Relaxed crystal structures

As4S4 (P21/c), relaxed in HSE06+D3:
{"group": "P2_1/c", "cell": {"a": 9.72, "b": 9.298, "c": 8.258, "beta": 97.62}, "sites": [["As", "4e", 0.0771, 0.0421, 0.3272], ["As", "4e", 0.1445, 0.6654, 0.6651], ["As", "4e", 0.3184, 0.1393, 0.0336], ["As", "4e", 0.3732, 0.6481, 0.8435], ["S", "4e", 0.1605, 0.2238, 0.1886], ["S", "4e", 0.1933, 0.5572, 0.4433], ["S", "4e", 0.2581, 0.522, 0.0164], ["S", "4e", 0.4746, 0.0254, 0.2143]]}

SiS2F12 (R-3), relaxed in HSE06+D3:
{"group": "R-3", "cell": {"a": 5.574, "c": 23.207}, "sites": [["Si", "3a", 0, 0, 0], ["S", "6c", 0, 0, 0.2499], ["F", "18f", 0.249, 1.0019, 0.958], ["F", "18f", 0.0615, 0.8032, 0.215]]}

(SF3)(BF4) (P213), relaxed in rev-vdW-DF2:
{"group": "P2_13", "cell": {"a": 8.001}, "sites": [["S", "4a", 0.1193, 0.1193, 0.1193], ["B", "4a", 0.4744, 0.4744, 0.4744], ["F", "4a", 0.3757, 0.3757, 0.3757], ["F", "12b", 0.1175, 0.9255, 0.1398], ["F", "12b", 0.3758, 0.5815, 0.5788]]}

(SF3)(BF4) (R3), relaxed in HSE06+D3:
{"group": "R3", "cell": {"a": 5.525, "c": 18.806}, "sites": [["B", "3a", 0, 0, 0], ["S", "3a", 0, 0, 0.2474], ["F", "3a", 0, 0, 0.0725], ["F", "9b", 0.2408, 0.0048, 0.9733], ["F", "9b", 0.067, 0.8034, 0.2063]]}

(SF3)(BF4) (P23), relaxed in HSE06+D3:
{"group": "P23", "cell": {"a": 8.328}, "sites": [["S", "4e", 0.2071, 0.2071, 0.2071], ["B", "4e", 0.7853, 0.7853, 0.7853], ["F", "4e", 0.6909, 0.6909, 0.6909], ["F", "12j", 0.7042, 0.9275, 0.8291], ["F", "12j", 0.1642, 0.3821, 0.235]]}
